Relaxed surfaces of TiCr2B4 (Immm)

Miller indices refer to the conventional cell with roughly a = 3.0 Å, b = 3.0 Å, c = 13.1 Å. A slab's termination, or an adsorbate's site, needn't be the most stable one. Unless it was free, the lattice is the bulk crystal's, which may come from another functional.

A (112) slab (24 B, 12 Cr and 6 Ti atoms, net moment 1.8 μB), relaxed in r2SCAN:
42
Lattice="4.2773 0 0 -0.0886 6.8368 0 0 0 25.8019" pbc="T T F"
B 0.81 6.091 7.451
B 1.91 2.238 7.565
Cr 2.995 5.56 7.674
Ti 4.113 1.359 7.799
B 1.949 0.543 7.897
Cr 0.881 4.006 8.126
B 2.997 3.384 8.163
B 2.883 6.827 9.382
B 4.004 2.871 9.554
Cr 0.772 6.242 9.623
Ti 1.867 2.018 9.864
B 4.009 1.196 10.105
Cr 2.897 4.673 10.117
B 0.758 4.107 10.295
B 0.751 0.635 11.444
Cr 2.902 0.06 11.628
B 1.78 3.551 11.611
Ti 3.92 2.709 11.885
Cr 0.67 5.362 12.142
B 1.784 1.868 12.16
B 2.811 4.782 12.325
B 2.807 1.309 13.477
B 3.834 4.223 13.642
Cr 0.671 0.73 13.66
Ti 1.699 3.382 13.917
B 3.838 2.54 14.191
Cr 2.716 6.031 14.174
B 0.59 5.457 14.358
B 0.583 1.984 15.507
Cr 2.722 1.419 15.685
B 1.609 4.896 15.697
Ti 3.752 4.074 15.937
B 1.614 3.22 16.248
Cr 0.48 6.686 16.179
B 2.647 6.102 16.42
B 2.621 2.708 17.639
Cr 0.461 2.085 17.676
B 3.669 5.548 17.905
Ti 1.506 4.732 18.002
Cr 2.624 0.531 18.128
B 3.708 3.854 18.237
B 0.532 0.001 18.351

A (110) slab (48 B, 24 Cr and 12 Ti atoms), relaxed in r2SCAN:
84
Lattice="4.3059 0 0 0 12.979 0 0 0 27.521" pbc="T T F"
B 4.28 5.654 7.387
Ti 2.188 6.49 7.389
B 4.28 7.325 7.387
B 1.061 4.717 8.32
B 1.061 8.262 8.32
B 3.162 1.926 8.484
Cr 3.238 4.087 8.465
Cr 3.238 8.892 8.465
B 3.162 11.053 8.484
Cr 1.063 2.514 8.592
Cr 1.063 10.465 8.592
B 4.215 0.879 9.333
B 4.215 12.1 9.333
Ti 2.07 0 9.399
B 2.068 5.612 9.495
Ti 4.229 6.49 9.546
B 2.068 7.367 9.495
B 0.92 1.797 10.558
Cr 3.102 2.432 10.609
Cr 0.926 4.069 10.575
B 3.092 4.656 10.566
B 3.092 8.323 10.566
Cr 0.926 8.91 10.575
Cr 3.102 10.547 10.609
B 0.92 11.182 10.558
Ti 4.12 0 11.576
B 1.976 0.874 11.586
Ti 1.976 6.49 11.649
B 1.976 12.105 11.586
B 4.119 5.608 11.657
B 4.119 7.371 11.657
B 3.006 1.821 12.681
Cr 0.868 2.43 12.674
Cr 3.003 4.055 12.713
B 0.853 4.661 12.72
B 0.853 8.318 12.72
Cr 3.003 8.924 12.713
Cr 0.868 10.549 12.674
B 3.006 11.158 12.681
Ti 1.888 0 13.727
B 4.043 0.883 13.736
B 4.043 12.096 13.736
B 1.888 5.607 13.785
Ti 4.043 6.49 13.794
B 1.888 7.373 13.785
B 0.771 1.829 14.801
Cr 2.927 2.435 14.808
Cr 0.757 4.06 14.847
B 2.925 4.669 14.84
B 2.925 8.31 14.84
Cr 0.757 8.919 14.847
Cr 2.927 10.544 14.808
B 0.771 11.151 14.801
Ti 3.955 0 15.872
B 1.812 0.882 15.864
B 3.955 5.616 15.935
Ti 1.81 6.49 15.945
B 3.955 7.363 15.935
B 1.812 12.097 15.864
Cr 0.699 2.42 16.946
Cr 2.829 4.057 16.912
Cr 2.829 8.922 16.912
Cr 0.699 10.559 16.946
B 2.839 1.834 16.955
B 0.705 4.692 16.963
B 0.705 8.287 16.963
B 2.839 11.145 16.955
Ti 1.702 0 17.975
B 3.863 0.877 18.026
B 3.863 12.102 18.026
Ti 3.861 6.49 18.122
B 1.716 5.61 18.188
B 1.716 7.369 18.188
Cr 0.561 3.976 18.93
Cr 0.561 9.003 18.93
B 2.769 4.564 19.037
B 2.769 8.415 19.037
Cr 2.693 2.402 19.056
Cr 2.693 10.577 19.056
B 0.564 1.772 19.201
B 0.564 11.207 19.201
Ti 3.742 0 20.132
B 1.651 0.835 20.134
B 1.651 12.144 20.134

A (001) slab (16 B, 8 Cr and 4 Ti atoms), relaxed in r2SCAN:
28
Lattice="4.2773 0 0 -0.1772 4.3023 0 0 0 26.0518" pbc="T T F"
Cr 1.025 1.076 7.361
Cr 3.075 3.227 7.361
B 3.164 1.076 7.959
B 0.936 3.227 7.959
B 2.139 0 8.878
B -0.089 2.151 8.878
Ti 0 0 9.789
Ti 2.05 2.151 9.789
B 2.139 0 10.66
B -0.089 2.151 10.66
B 3.164 1.076 11.6
B 0.936 3.227 11.6
Cr 1.025 1.076 12.22
Cr 3.075 3.227 12.22
Cr 3.164 1.076 13.832
Cr 0.936 3.227 13.832
B 1.025 1.076 14.452
B 3.075 3.227 14.452
B 0 0 15.391
B 2.05 2.151 15.391
Ti 2.139 0 16.263
Ti -0.089 2.151 16.263
B 0 0 17.174
B 2.05 2.151 17.174
B 1.025 1.076 18.093
B 3.075 3.227 18.093
Cr 3.164 1.076 18.691
Cr 0.936 3.227 18.691

A (015) slab (48 B, 24 Cr and 12 Ti atoms), relaxed in r2SCAN:
84
Lattice="5.9431 0 0 1.5374 10.1013 0 0 0 25.4563" pbc="T T F"
B 3.006 7.032 7.435
B 5.978 7.032 7.435
B 1.484 2.911 7.466
B 4.456 2.911 7.466
Ti 1.494 5.354 7.73
Ti 4.466 5.354 7.73
Cr 3.014 9.191 7.713
Cr 5.986 9.191 7.713
Cr 2.992 1.404 7.927
Cr 5.963 1.404 7.927
B 2.973 3.576 7.899
B 5.944 3.576 7.899
B 1.524 7.625 7.951
B 4.495 7.625 7.951
B 1.468 0.611 9.381
B 4.439 0.611 9.381
B 2.972 4.724 9.358
B 5.944 4.724 9.358
Cr 2.973 6.897 9.621
Cr 5.945 6.897 9.621
Ti 1.473 2.984 9.787
Ti 4.445 2.984 9.787
Cr 1.493 9.109 9.887
Cr 4.465 9.109 9.887
B 2.952 1.22 10.083
B 5.924 1.22 10.083
B 1.487 5.331 10.091
B 4.458 5.331 10.091
B 2.987 8.348 11.325
B 5.958 8.348 11.325
B 2.952 2.363 11.441
B 5.924 2.363 11.441
Cr 2.967 4.562 11.586
Cr 5.939 4.562 11.586
Ti 1.453 0.609 11.748
Ti 4.424 0.609 11.748
Cr 1.487 6.775 11.831
Cr 4.458 6.775 11.831
B 1.498 8.955 12.048
B 4.47 8.955 12.048
B 1.464 2.969 12.155
B 4.436 2.969 12.155
B 2.962 5.979 13.301
B 5.933 5.979 13.301
B 4.466 10.094 13.408
B 7.437 10.094 13.408
Cr 2.94 2.173 13.626
Cr 5.911 2.173 13.626
Ti 2.974 8.34 13.708
Ti 5.945 8.34 13.708
Cr 1.459 4.386 13.87
Cr 4.431 4.386 13.87
B 1.474 6.585 14.015
B 4.446 6.585 14.015
B 1.439 0.6 14.131
B 4.411 0.6 14.131
B 2.94 3.617 15.365
B 5.911 3.617 15.365
B 1.474 7.728 15.374
B 4.446 7.728 15.374
Cr 4.471 9.941 15.57
Cr 7.442 9.941 15.57
Ti 2.953 5.964 15.669
Ti 5.925 5.964 15.669
Cr 1.453 2.051 15.835
Cr 4.425 2.051 15.835
B 1.454 4.224 16.098
B 4.425 4.224 16.098
B 2.958 8.337 16.075
B 5.93 8.337 16.075
B 2.903 1.323 17.506
B 5.874 1.323 17.506
Cr 1.435 7.544 17.529
Cr 4.406 7.544 17.529
B 1.454 5.372 17.557
B 4.425 5.372 17.557
Ti 2.932 3.594 17.726
Ti 5.904 3.594 17.726
Cr 2.949 9.858 17.743
Cr 5.921 9.858 17.743
B 1.42 1.916 18.022
B 4.392 1.916 18.022
B 2.942 6.037 17.99
B 5.914 6.037 17.99
